Relaxed structures from a DFT study of the reaction C(CH3)3* → H* + CH2C(CH3)2(g) (β-hydride elimination; the group's β H atom goes to the Si atom that bore the alkyl) at the two atoms of one dimer (Si-C(CH3)3 and Si-H) on otherwise H-covered Si(001)-2×1

They can include metastable forms and reference structures, such as a clean host or a free molecule. Learned potentials proposed many of the starting structures, and made any amorphous part.

A slab (C4H56Si112), relaxed in r2SCAN+rVV10 with the first 64 atoms held:
172
Lattice="15.3748 0 0 0 15.3748 0 0 0 27.5" pbc="T T F"
H 1.922 0.789 6
H 5.766 0.789 6
H 9.609 0.789 6
H 13.453 0.789 6
H 1.922 3.055 6
H 5.766 3.055 6
H 9.609 3.055 6
H 13.453 3.055 6
H 1.922 4.633 6
H 5.766 4.633 6
H 9.609 4.633 6
H 13.453 4.633 6
H 1.922 6.899 6
H 5.766 6.899 6
H 9.609 6.899 6
H 13.453 6.899 6
H 1.922 8.476 6
H 5.766 8.476 6
H 9.609 8.476 6
H 13.453 8.476 6
H 1.922 10.742 6
H 5.766 10.742 6
H 9.609 10.742 6
H 13.453 10.742 6
H 1.922 12.32 6
H 5.766 12.32 6
H 9.609 12.32 6
H 13.453 12.32 6
H 1.922 14.586 6
H 5.766 14.586 6
H 9.609 14.586 6
H 13.453 14.586 6
Si 1.922 1.922 6.968
Si 5.766 1.922 6.968
Si 9.609 1.922 6.968
Si 13.453 1.922 6.968
Si 1.922 5.766 6.968
Si 5.766 5.766 6.968
Si 9.609 5.766 6.968
Si 13.453 5.766 6.968
Si 1.922 9.609 6.968
Si 5.766 9.609 6.968
Si 9.609 9.609 6.968
Si 13.453 9.609 6.968
Si 1.922 13.453 6.968
Si 5.766 13.453 6.968
Si 9.609 13.453 6.968
Si 13.453 13.453 6.968
Si 0 1.922 8.327
Si 3.844 1.922 8.327
Si 7.687 1.922 8.327
Si 11.531 1.922 8.327
Si 0 5.766 8.327
Si 3.844 5.766 8.327
Si 7.687 5.766 8.327
Si 11.531 5.766 8.327
Si 0 9.609 8.327
Si 3.844 9.609 8.327
Si 7.687 9.609 8.327
Si 11.531 9.609 8.327
Si 0 13.453 8.327
Si 3.844 13.453 8.327
Si 7.687 13.453 8.327
Si 11.531 13.453 8.327
Si 3.875 0 9.681
Si 7.654 0 9.681
Si 11.57 0 9.678
Si 15.344 0 9.683
Si 3.88 3.845 9.686
Si 7.653 3.845 9.686
Si 11.562 3.843 9.681
Si 15.344 3.843 9.683
Si 3.879 7.688 9.688
Si 7.653 7.688 9.687
Si 11.559 7.688 9.686
Si 15.342 7.687 9.684
Si 3.88 11.529 9.687
Si 7.651 11.53 9.686
Si 11.557 11.529 9.685
Si 15.343 11.532 9.682
Si 9.616 0 10.944
Si 1.923 0.001 10.959
Si 1.924 3.845 10.958
Si 9.61 3.847 10.958
Si 1.923 7.688 10.959
Si 9.605 7.689 10.965
Si 1.923 11.531 10.957
Si 9.602 11.521 10.965
Si 5.762 -0.001 11.119
Si 13.455 0.001 11.123
Si 13.453 3.839 11.117
Si 5.766 3.852 11.134
Si 5.767 7.689 11.137
Si 13.451 7.687 11.123
Si 5.767 11.521 11.137
Si 13.451 11.537 11.115
Si 1.923 1.923 12.274
Si 9.617 1.917 12.26
Si 1.925 5.766 12.276
Si 9.611 5.767 12.279
Si 1.92 9.61 12.275
Si 9.591 9.603 12.296
Si 1.923 13.453 12.274
Si 9.617 13.457 12.258
Si 5.761 1.92 12.519
Si 13.454 1.922 12.525
Si 5.773 5.773 12.548
Si 13.45 5.757 12.515
Si 13.449 9.618 12.511
Si 5.763 13.454 12.521
Si 13.455 13.455 12.522
Si 5.773 9.601 12.556
Si 7.798 1.908 13.74
Si 7.802 13.46 13.74
Si 0.109 1.922 13.766
Si 3.735 1.923 13.769
Si 11.422 1.922 13.762
Si 0.099 5.757 13.754
Si 3.731 5.771 13.781
Si 7.813 5.781 13.788
Si 11.429 5.763 13.764
Si 0.096 9.618 13.754
Si 3.727 9.605 13.779
Si 7.797 9.583 13.83
Si 11.427 9.618 13.756
Si 0.109 13.454 13.765
Si 3.735 13.453 13.769
Si 11.424 13.458 13.758
Si 0.717 0.001 14.986
Si 3.126 0.001 14.987
Si 10.812 0.001 14.98
Si 0.714 3.845 14.986
Si 3.123 3.844 14.991
Si 8.4 3.821 14.959
Si 10.81 3.841 14.983
Si 0.672 7.688 14.965
Si 3.069 7.688 14.987
Si 10.854 7.696 14.976
Si 0.711 11.531 14.984
Si 3.12 11.533 14.99
Si 10.818 11.538 14.978
Si 8.41 11.557 14.974
Si 8.405 15.372 14.973
Si 8.445 7.665 15.081
H 7.845 3.764 16.344
H 5.743 7.67 16.28
H 11.455 7.707 16.344
H 0.181 0 16.379
H 3.66 0.001 16.381
H 11.346 -0.001 16.375
H 0.176 3.848 16.379
H 3.658 3.844 16.386
H 11.337 3.837 16.38
H 0.139 7.686 16.36
H 3.523 7.693 16.406
H 0.173 11.53 16.377
H 3.649 11.537 16.387
H 11.351 11.541 16.374
H 7.886 11.659 16.365
H 7.861 15.372 16.364
H 6.321 6.009 16.471
C 6.386 7.022 16.879
C 7.823 7.542 16.903
H 7.135 9.601 17.11
H 8.805 5.605 17.231
H 8.839 9.383 17.523
C 7.85 8.918 17.57
C 8.714 6.586 17.702
H 9.718 6.989 17.84
H 5.974 6.998 17.895
H 7.582 8.817 18.628
H 8.277 6.431 18.695
